Relaxed structures from a DFT study of these cases:
- H2 adsorbed on amorphous TiO2 with 4.1 OH per nm², carrying the product of O-H* + Ru(tmm)(CO)3 → O-Ru(CO)3(tmm·H)*
- the reaction Ru(CO)3(tmm·H)* + H2 → RuH(CO)3(tmm·H)* + H* (with that H on an atom that held the fragment, and then RuC7H8O3 leaves to the gas) on amorphous TiO2 with 4.1 OH per nm², carrying the product of O-H* + Ru(tmm)(CO)3 → O-Ru(CO)3(tmm·H)*
- the reaction Ru(CO)3(tmm·H)* + H2 → RuH(CO)3* + tmm·H2 on amorphous TiO2 with 4.1 OH per nm², carrying the product of O-H* + Ru(tmm)(CO)3 → O-Ru(CO)3(tmm·H)*
- the reaction Ru(CO)3(tmm·H)* + H2 → Ru(CO)2(tmm·H)(H2)* + CO on amorphous TiO2 with 4.1 OH per nm², carrying the product of O-H* + Ru(tmm)(CO)3 → O-Ru(CO)3(tmm·H)*

They can include metastable forms and reference structures, such as a clean host or a free molecule. Learned potentials proposed many of the starting structures, and made any amorphous part.

A slab (H6O75Ti36), relaxed in r2SCAN+rVV10 with the first 47 atoms held:
117
Lattice="13 0 0 -6.5 11.2583 0 0 0 30" pbc="T T F"
O 7.145 3.862 6
O -3.152 5.491 6.403
O 4.19 3.112 6.476
O 3.922 0.177 6.751
Ti 8.773 4.061 6.781
O -2.293 8.465 6.923
O 9.6 2.466 7.042
Ti 5.65 3.967 7.07
Ti -2.344 6.75 7.476
Ti 3.905 1.723 7.724
O 5.365 5.664 7.66
Ti -2.189 10.043 7.885
O -0.652 6.258 7.987
Ti 9.406 1.253 8.396
O 8.118 4.448 8.43
O 4.618 8.38 8.356
O 4.009 11.092 8.418
O 5.609 2.754 8.466
O 7.615 0.843 8.588
O 2.293 1.978 8.579
O -0.467 9.516 8.633
O -3.709 9.711 8.83
Ti 5.281 6.845 9.042
O 4.681 0.531 9.054
O -3.212 6.684 9.059
O 7.301 7.459 9.077
O 1.489 4.777 9.332
O 6.505 10.214 9.358
Ti 4.756 9.804 9.48
Ti 6.247 1.338 9.596
Ti 8.244 5.801 9.605
Ti 0.102 5.889 9.558
Ti -5.104 9.102 9.731
O 9.808 2.031 9.946
O 3.756 6.204 9.909
Ti 1.299 1.832 10.098
Ti 0.307 9.35 10.187
O 2.165 9.78 10.227
O -0.526 1.768 10.281
O 6.402 5.481 10.282
O 0.693 7.411 10.531
Ti 2.87 4.807 10.566
O -1.097 5.112 10.661
O 4.293 3.589 10.766
O 5.373 8.192 10.752
O -0.17 11.157 10.923
O 1.778 0.325 10.963
O 6.781 2.569 11.074
Ti 10.988 1.424 11.197
O 8.903 5.038 11.155
O 1.807 3.08 11.345
O -1.389 8.984 11.259
O 4.385 10.726 11.274
Ti 5.808 4.258 11.444
O -4.388 8.758 11.433
Ti -2.453 4.95 11.837
Ti 2.661 10.129 11.96
O 10.704 3.055 12.148
O 1.959 5.521 12.097
O 8.766 0.723 12.162
Ti 1.507 7.296 12.298
Ti -2.825 8.579 12.327
O 4.685 5.588 12.363
Ti 5.069 7.502 12.361
O 3.122 8.132 12.359
O 0.929 9.359 12.428
O -2.442 6.763 12.528
Ti -0.753 10.433 12.616
Ti 2.145 0.085 12.73
Ti 7.456 1.848 12.684
O -2.698 10.622 12.718
O 6.795 6.987 12.992
O 11.909 1.181 13.092
Ti 1.871 3.388 13.217
O 6.336 3.895 13.316
O 6.252 0.747 13.466
O 5.454 8.987 13.452
O 2.155 1.642 13.594
O -5.588 10.341 13.621
O -2.223 4.747 13.793
Ti -1.458 2.999 13.884
O 0.257 3.674 13.949
O 0.495 6.901 13.858
O -1.189 9.133 13.921
Ti 5.405 10.8 13.919
H 0.26 5.967 13.981
Ti 7.324 8.365 14.004
O 3.469 10.484 14.022
O 8.381 2.608 14.131
O -3.779 8.18 14.062
O 3.253 4.031 14.216
Ti 4.78 4.956 14.19
Ti -2.927 6.436 14.428
O 4.38 6.697 14.654
H 7.068 0.372 15.02
O 8.524 5.622 15.012
Ti 7.493 4.163 15.057
Ti -0.404 8.297 15.303
O 10.782 2.405 15.381
O 1.369 8.875 15.406
O -1.635 6.86 15.548
O 7.855 0.347 15.593
Ti 2.689 10.046 15.641
O 5.878 4.672 15.679
O 6.728 8.143 15.694
O 5.781 11.106 15.664
Ti 9.055 1.872 15.804
Ti 5.018 7.568 16.138
H 6.263 10.406 16.129
O 3.969 8.991 16.43
O 8.172 3.212 16.538
O 9.817 0.345 16.826
O -0.945 9.193 16.782
H 10.787 0.329 16.869
H -1.792 9.052 17.213
H 5.358 5.657 17.54
O 4.998 6.552 17.619
